Relaxed structures from a DFT study of Au on Si's site at the Lomer edge dislocation in Si (Fd-3m)

They can include metastable forms and reference structures, such as a clean host or a free molecule. Learned potentials proposed many of the starting structures, and made any amorphous part.

The defect in the dipole's cell (AuSi559, charge -1), relaxed in r2SCAN:
560
Lattice="19.118 -19.3038 -1.9265 19.1181 19.3038 1.9234 0 0 15.3992" pbc="T T T"
Si 19.2 -17.248 0.001
Si 21.216 -15.865 0
Si 17.391 -15.84 0
Si 15.898 -11.674 0.001
Si 19.631 -11.734 0
Si 23.471 -11.729 -0.001
Si 12.13 -11.553 0.001
Si 25.452 -10.366 -0.001
Si 10.193 -10.295 0.001
Si 14.054 -10.287 0
Si 17.787 -10.311 0
Si 21.554 -10.339 -0.001
Si 8.276 -6.477 0.002
Si 12.122 -6.467 0.001
Si 15.844 -6.284 0
Si 19.544 -6.174 -0.002
Si 23.407 -6.156 -0.002
Si 27.365 -6.043 -0.001
Si 31.28 -6.036 0
Si 10.196 -5.24 0.001
Si 6.493 -5.027 0.002
Si 13.904 -5.015 0
Si 17.598 -4.782 -0.003
Si 21.408 -4.784 -0.002
Si 25.314 -4.748 -0.001
Si 33.343 -4.741 0
Si 29.323 -4.573 0
Si 9.005 -1.245 0.001
Si 11.387 -1.242 0.002
Si 5.412 -0.767 0.002
Si 22.793 -0.751 -0.002
Si 1.543 -0.71 0.002
Si 14.98 -0.746 -0.001
Si 35.908 -0.666 -0.001
Si 18.86 -0.569 -0.019
Si 26.705 -0.56 0
Si 31.967 -0.543 0
Si 18.851 -18.593 1.926
Si 17.581 -14.483 1.925
Si 21.396 -14.494 1.925
Si 19.532 -13.103 1.924
Si 23.396 -13.133 1.924
Si 15.829 -12.987 1.926
Si 10.197 -9.013 1.925
Si 14.058 -8.998 1.923
Si 17.79 -8.972 1.923
Si 21.556 -8.946 1.923
Si 25.453 -8.931 1.924
Si 29.318 -8.93 1.925
Si 8.26 -7.754 1.925
Si 12.128 -7.745 1.925
Si 15.903 -7.607 1.92
Si 23.475 -7.561 1.922
Si 19.633 -7.548 1.921
Si 27.386 -7.487 1.926
Si 10.199 -3.994 1.927
Si 6.586 -3.725 1.927
Si 13.818 -3.71 1.923
Si 17.429 -3.394 1.902
Si 21.248 -3.399 1.915
Si 25.206 -3.374 1.943
Si 33.47 -3.342 1.925
Si 29.326 -3.114 1.929
Si 8.508 -2.48 1.926
Si 11.887 -2.477 1.926
Si 4.989 -2.102 1.927
Si 15.41 -2.08 1.92
Si 19.25 -1.959 1.893
Si 23.14 -2.043 1.921
Si 35.575 -2.021 1.925
Si 27.084 -1.907 1.927
Si 31.575 -1.896 1.925
Si 7.938 1.895 1.927
Si 12.442 1.9 1.928
Si 3.938 2.022 1.927
Si 16.436 2.047 1.934
Si 24.089 2.066 1.908
Si 34.523 2.102 1.924
Si 27.62 2.472 1.921
Si 31.006 2.484 1.928
Si 10.19 3.112 1.927
Si 6.043 3.343 1.926
Si 14.332 3.351 1.93
Si 22.06 3.375 1.915
Si 25.682 3.698 1.923
Si 32.927 3.727 1.926
Si 29.308 3.989 1.924
Si 8.258 7.485 1.926
Si 12.131 7.483 1.926
Si 19.878 7.547 1.925
Si 16.035 7.567 1.925
Si 23.606 7.598 1.921
Si 27.379 7.74 1.924
Si 10.198 8.926 1.926
Si 14.059 8.934 1.926
Si 17.958 8.948 1.927
Si 21.722 8.97 1.925
Si 25.448 8.993 1.924
Si 23.683 12.988 1.926
Si 16.116 13.134 1.927
Si 19.979 13.103 1.926
Si 18.117 14.494 1.926
Si 21.931 14.483 1.926
Si 20.203 1.989 1.957
Si 18.284 3.451 1.964
Si 21.216 -15.865 3.85
Si 15.898 -11.673 3.85
Si 19.63 -11.734 3.849
Si 23.47 -11.729 3.849
Si 12.13 -11.552 3.849
Si 25.451 -10.366 3.849
Si 14.054 -10.286 3.847
Si 17.787 -10.31 3.848
Si 21.553 -10.339 3.847
Si 12.121 -6.468 3.849
Si 15.845 -6.282 3.837
Si 19.541 -6.177 3.843
Si 23.404 -6.157 3.847
Si 13.904 -5.016 3.847
Si 17.6 -4.779 3.829
Si 21.402 -4.786 3.837
Si 22.722 -0.669 3.831
Si 35.906 -0.666 3.85
Si 26.67 -0.549 3.846
Si 31.964 -0.543 3.85
Si 16.786 0.678 3.847
Si 24.53 0.76 3.847
Si 34.099 0.768 3.849
Si 28.123 1.244 3.849
Si 30.506 1.246 3.85
Si 21.911 4.779 3.834
Si 25.603 5.01 3.843
Si 29.312 5.238 3.848
Si 23.664 6.283 3.845
Si 27.385 6.464 3.848
Si 31.233 6.474 3.848
Si 21.725 10.31 3.849
Si 25.455 10.283 3.848
Si 23.614 11.674 3.85
Si 19.2 -17.248 3.851
Si 17.391 -15.84 3.85
Si 10.193 -10.294 3.85
Si 8.274 -6.48 3.853
Si 27.368 -6.049 3.859
Si 31.281 -6.036 3.851
Si 10.194 -5.242 3.851
Si 6.492 -5.028 3.852
Si 25.318 -4.759 3.86
Si 33.343 -4.741 3.85
Si 29.323 -4.575 3.852
Si 9.005 -1.246 3.851
Si 11.387 -1.245 3.852
Si 5.412 -0.768 3.852
Si 14.98 -0.756 3.85
Si 1.542 -0.711 3.852
Si 18.862 -0.689 3.858
Si 7.546 0.543 3.851
Si 12.841 0.547 3.85
Si 3.605 0.667 3.852
Si 20.66 0.749 3.884
Si 10.192 4.574 3.852
Si 6.169 4.742 3.851
Si 14.212 4.747 3.854
Si 18.086 4.825 3.865
Si 33.02 5.029 3.851
Si 8.231 6.037 3.851
Si 12.153 6.038 3.853
Si 16.097 6.183 3.863
Si 19.973 6.182 3.853
Si 17.958 10.341 3.851
Si 14.059 10.37 3.851
Si 16.042 11.731 3.852
Si 19.882 11.735 3.851
Si 12.136 11.821 3.851
Si 22.121 15.84 3.851
Si 18.296 15.866 3.851
Si 20.313 17.249 3.851
Si 18.851 -18.593 5.776
Si 17.581 -14.482 5.775
Si 21.395 -14.493 5.774
Si 19.532 -13.102 5.774
Si 23.396 -13.133 5.774
Si 15.829 -12.987 5.775
Si 10.196 -9.014 5.776
Si 14.059 -8.997 5.77
Si 17.789 -8.972 5.772
Si 21.554 -8.948 5.772
Si 25.452 -8.931 5.774
Si 29.318 -8.931 5.778
Si 8.258 -7.757 5.778
Si 12.128 -7.745 5.774
Si 15.904 -7.604 5.764
Si 23.473 -7.562 5.771
Si 19.632 -7.549 5.769
Si 27.386 -7.491 5.78
Si 10.194 -3.996 5.776
Si 6.585 -3.726 5.777
Si 13.809 -3.719 5.775
Si 17.395 -3.452 5.771
Si 21.223 -3.429 5.771
Si 25.169 -3.344 5.771
Si 33.466 -3.342 5.775
Si 29.316 -3.11 5.775
Si 8.506 -2.48 5.776
Si 11.883 -2.48 5.776
Si 4.988 -2.102 5.777
Si 15.404 -2.094 5.772
Si 19.203 -2.047 5.771
Si 23.062 -2.012 5.764
Si 35.573 -2.021 5.775
Si 27.062 -1.893 5.774
Si 31.571 -1.894 5.775
Si 7.939 1.895 5.776
Si 12.448 1.896 5.776
Si 3.938 2.022 5.777
Si 16.451 2.025 5.775
Si 20.3 2.051 5.806
Si 24.102 2.093 5.773
Si 34.523 2.102 5.774
Si 27.624 2.479 5.774
Si 31.003 2.48 5.775
Si 10.194 3.111 5.776
Si 6.044 3.343 5.776
Si 14.343 3.344 5.776
Si 18.288 3.444 5.782
Si 22.111 3.453 5.779
Si 25.698 3.718 5.775
Si 32.925 3.725 5.775
Si 29.314 3.994 5.775
Si 8.258 7.485 5.776
Si 12.13 7.485 5.778
Si 16.028 7.581 5.782
Si 19.881 7.554 5.776
Si 23.609 7.607 5.77
Si 27.38 7.741 5.773
Si 10.197 8.926 5.777
Si 14.053 8.943 5.781
Si 17.958 8.952 5.778
Si 21.725 8.976 5.776
Si 25.452 8.999 5.773
Si 23.683 12.987 5.776
Si 16.116 13.134 5.777
Si 19.98 13.103 5.776
Si 18.117 14.494 5.776
Si 21.931 14.482 5.776
Si 19.2 -17.248 7.7
Si 21.216 -15.865 7.699
Si 17.391 -15.839 7.7
Si 15.898 -11.672 7.699
Si 19.629 -11.733 7.699
Si 23.469 -11.73 7.698
Si 12.133 -11.548 7.701
Si 25.449 -10.367 7.698
Si 10.194 -10.293 7.703
Si 14.057 -10.28 7.699
Si 17.786 -10.308 7.698
Si 21.552 -10.339 7.698
Si 8.273 -6.48 7.703
Si 12.117 -6.471 7.7
Si 15.831 -6.305 7.698
Si 19.536 -6.186 7.698
Si 23.401 -6.162 7.698
Si 27.355 -6.036 7.699
Si 31.277 -6.034 7.701
Si 10.193 -5.242 7.701
Si 6.491 -5.028 7.702
Si 13.9 -5.021 7.699
Si 17.582 -4.811 7.696
Si 21.401 -4.799 7.697
Si 25.294 -4.737 7.698
Si 33.341 -4.74 7.7
Si 29.317 -4.571 7.7
Si 9.004 -1.246 7.701
Si 11.386 -1.246 7.701
Si 5.412 -0.768 7.702
Si 14.981 -0.763 7.698
Si 1.542 -0.711 7.702
Si 18.856 -0.705 7.695
Si 22.729 -0.672 7.7
Si 35.905 -0.666 7.699
Si 26.667 -0.545 7.7
Si 31.963 -0.542 7.7
Si 7.546 0.543 7.701
Si 12.843 0.545 7.7
Si 3.605 0.667 7.702
Si 16.788 0.67 7.697
Si 20.668 0.709 7.702
Si 24.532 0.766 7.701
Si 34.098 0.768 7.699
Si 28.123 1.246 7.7
Si 30.505 1.247 7.7
Si 10.193 4.573 7.7
Si 6.17 4.742 7.7
Si 14.218 4.741 7.7
Si 18.104 4.813 7.702
Si 21.932 4.81 7.705
Si 25.609 5.019 7.701
Si 33.02 5.028 7.699
Si 29.317 5.241 7.7
Si 8.232 6.036 7.7
Si 12.157 6.035 7.7
Si 16.106 6.174 7.702
Si 19.978 6.19 7.703
Si 23.68 6.305 7.703
Si 27.392 6.469 7.701
Si 31.237 6.478 7.699
Si 17.959 10.343 7.703
Si 21.727 10.311 7.702
Si 25.452 10.278 7.704
Si 14.055 10.377 7.702
Si 16.042 11.732 7.702
Si 19.883 11.735 7.702
Si 23.615 11.674 7.701
Si 12.133 11.824 7.703
Si 22.119 15.84 7.701
Si 18.294 15.866 7.701
Si 20.311 17.248 7.701
Si 18.851 -18.593 9.625
Si 17.58 -14.482 9.625
Si 21.395 -14.493 9.624
Si 19.532 -13.102 9.624
Si 23.396 -13.133 9.624
Si 15.829 -12.985 9.624
Si 10.197 -9.013 9.628
Si 14.059 -8.998 9.629
Si 17.789 -8.974 9.626
Si 21.555 -8.948 9.624
Si 25.452 -8.932 9.623
Si 29.32 -8.933 9.62
Si 8.261 -7.754 9.629
Si 12.129 -7.744 9.627
Si 15.903 -7.607 9.631
Si 19.632 -7.55 9.626
Si 23.473 -7.563 9.625
Si 27.388 -7.492 9.618
Si 10.194 -3.995 9.626
Si 6.585 -3.725 9.627
Si 13.809 -3.719 9.624
Si 17.394 -3.454 9.621
Si 21.223 -3.431 9.623
Si 25.169 -3.345 9.626
Si 33.466 -3.342 9.625
Si 29.316 -3.11 9.625
Si 8.506 -2.479 9.626
Si 11.883 -2.48 9.626
Si 4.988 -2.102 9.627
Si 15.404 -2.094 9.624
Si 19.202 -2.05 9.617
Si 23.062 -2.013 9.634
Si 35.572 -2.021 9.624
Si 27.062 -1.894 9.626
Si 31.571 -1.894 9.625
Si 7.939 1.895 9.626
Si 12.448 1.896 9.624
Si 3.938 2.022 9.626
Si 16.45 2.025 9.62
Si 20.3 2.048 9.599
Si 24.103 2.092 9.632
Si 34.523 2.102 9.624
Si 27.625 2.479 9.626
Si 31.004 2.48 9.626
Si 10.193 3.11 9.625
Si 6.044 3.343 9.625
Si 14.342 3.344 9.624
Si 18.288 3.442 9.621
Si 22.111 3.451 9.631
Si 25.698 3.718 9.627
Si 32.925 3.726 9.624
Si 29.314 3.994 9.625
Si 8.257 7.484 9.625
Si 12.132 7.482 9.624
Si 16.029 7.58 9.622
Si 19.882 7.552 9.631
Si 23.606 7.6 9.64
Si 27.381 7.742 9.628
Si 10.2 8.921 9.624
Si 14.055 8.941 9.623
Si 17.959 8.95 9.628
Si 21.725 8.975 9.629
Si 25.45 8.994 9.633
Si 23.682 12.987 9.627
Si 16.114 13.135 9.627
Si 19.979 13.103 9.627
Si 18.116 14.494 9.627
Si 21.93 14.483 9.627
Si 21.216 -15.865 11.549
Si 17.391 -15.839 11.55
Si 19.63 -11.734 11.55
Si 23.47 -11.729 11.549
Si 25.451 -10.367 11.549
Si 21.553 -10.339 11.549
Si 23.404 -6.159 11.549
Si 27.369 -6.051 11.538
Si 31.281 -6.037 11.548
Si 25.319 -4.761 11.536
Si 33.343 -4.741 11.55
Si 29.324 -4.577 11.547
Si 14.979 -0.758 11.546
Si 18.857 -0.694 11.53
Si 35.906 -0.666 11.549
Si 31.964 -0.542 11.55
Si 12.841 0.547 11.549
Si 16.784 0.678 11.547
Si 20.658 0.74 11.518
Si 34.099 0.768 11.549
Si 10.191 4.573 11.549
Si 14.211 4.747 11.546
Si 18.087 4.822 11.539
Si 33.02 5.03 11.548
Si 8.231 6.036 11.55
Si 12.153 6.037 11.548
Si 16.097 6.181 11.541
Si 31.234 6.478 11.549
Si 19.2 -17.248 11.55
Si 15.898 -11.674 11.551
Si 12.13 -11.552 11.552
Si 10.193 -10.295 11.553
Si 14.054 -10.286 11.552
Si 17.787 -10.311 11.551
Si 8.275 -6.477 11.553
Si 12.121 -6.468 11.552
Si 15.843 -6.287 11.558
Si 19.541 -6.18 11.551
Si 10.196 -5.24 11.552
Si 6.492 -5.027 11.552
Si 13.904 -5.016 11.553
Si 17.597 -4.786 11.56
Si 21.402 -4.788 11.557
Si 9.004 -1.246 11.551
Si 11.386 -1.244 11.55
Si 5.412 -0.767 11.552
Si 1.542 -0.71 11.552
Si 22.724 -0.673 11.569
Si 26.67 -0.549 11.554
Si 7.546 0.543 11.551
Si 3.605 0.667 11.551
Si 24.53 0.759 11.557
Si 28.123 1.244 11.55
Si 30.506 1.247 11.551
Si 6.169 4.742 11.55
Si 21.906 4.764 11.585
Si 25.603 5.01 11.558
Si 29.313 5.24 11.551
Si 19.974 6.178 11.555
Si 23.659 6.274 11.566
Si 27.385 6.464 11.553
Si 17.958 10.341 11.553
Si 21.725 10.31 11.554
Si 25.455 10.283 11.555
Si 14.06 10.369 11.551
Si 16.042 11.731 11.552
Si 19.882 11.735 11.552
Si 23.614 11.674 11.552
Si 12.136 11.819 11.55
Si 22.119 15.84 11.551
Si 18.294 15.866 11.551
Si 20.311 17.249 11.55
Si 20.191 1.972 13.449
Si 18.28 3.447 13.443
Si 18.852 -18.593 13.475
Si 17.581 -14.483 13.475
Si 21.396 -14.494 13.474
Si 19.532 -13.103 13.474
Si 23.396 -13.133 13.474
Si 15.828 -12.988 13.475
Si 10.197 -9.013 13.477
Si 14.059 -8.998 13.476
Si 17.79 -8.972 13.475
Si 21.556 -8.947 13.474
Si 25.453 -8.931 13.473
Si 29.318 -8.93 13.473
Si 8.26 -7.754 13.477
Si 12.128 -7.745 13.476
Si 15.903 -7.607 13.478
Si 23.476 -7.561 13.474
Si 19.634 -7.548 13.476
Si 27.386 -7.487 13.472
Si 10.199 -3.992 13.476
Si 6.586 -3.724 13.477
Si 13.817 -3.71 13.476
Si 17.424 -3.404 13.485
Si 21.248 -3.402 13.477
Si 25.206 -3.377 13.453
Si 33.47 -3.342 13.475
Si 29.326 -3.114 13.47
Si 8.508 -2.479 13.476
Si 11.887 -2.476 13.476
Si 4.989 -2.101 13.477
Si 15.41 -2.081 13.476
Si 19.241 -1.973 13.488
Si 23.141 -2.047 13.477
Si 35.574 -2.021 13.474
Si 27.083 -1.907 13.472
Si 31.575 -1.896 13.474
Si 7.938 1.895 13.475
Si 12.44 1.9 13.473
Si 3.938 2.022 13.476
Si 16.429 2.047 13.461
Si 24.093 2.062 13.499
Si 34.523 2.102 13.473
Si 27.62 2.472 13.478
Si 31.006 2.485 13.472
Si 10.189 3.111 13.474
Si 6.043 3.343 13.475
Si 14.328 3.351 13.47
Si 22.056 3.357 13.511
Si 25.682 3.698 13.479
Si 32.927 3.728 13.472
Si 29.309 3.99 13.475
Si 8.258 7.484 13.475
Si 12.131 7.483 13.474
Si 19.878 7.547 13.48
Si 16.035 7.567 13.478
Si 23.606 7.598 13.483
Si 27.38 7.74 13.477
Si 10.198 8.925 13.474
Si 14.059 8.934 13.477
Si 17.958 8.947 13.478
Si 21.722 8.97 13.478
Si 25.449 8.993 13.479
Si 23.683 12.988 13.476
Si 16.115 13.134 13.476
Si 19.979 13.103 13.477
Si 18.117 14.494 13.476
Si 21.931 14.483 13.476
Si 7.547 0.544 15.401
Si 12.838 0.553 15.4
Si 3.606 0.667 15.401
Si 16.77 0.716 15.395
Au 20.856 0.693 15.409
Si 24.567 0.709 15.404
Si 34.1 0.767 15.398
Si 28.143 1.237 15.399
Si 30.519 1.254 15.4
Si 10.192 4.573 15.4
Si 6.169 4.742 15.4
Si 14.214 4.743 15.4
Si 18.108 4.785 15.402
Si 21.908 4.762 15.407
Si 25.603 5.006 15.401
Si 33.019 5.027 15.399
Si 29.312 5.237 15.4
Si 8.232 6.037 15.4
Si 12.155 6.037 15.4
Si 16.115 6.159 15.401
Si 19.973 6.172 15.402
Si 23.659 6.27 15.402
Si 27.384 6.461 15.4
Si 31.233 6.474 15.399
Si 17.958 10.34 15.402
Si 21.725 10.309 15.401
Si 25.455 10.282 15.401
Si 14.059 10.369 15.401
Si 16.042 11.73 15.401
Si 19.882 11.734 15.401
Si 23.613 11.673 15.401
Si 12.136 11.82 15.4
Si 22.12 15.84 15.401
Si 18.296 15.866 15.401
Si 20.312 17.249 15.4
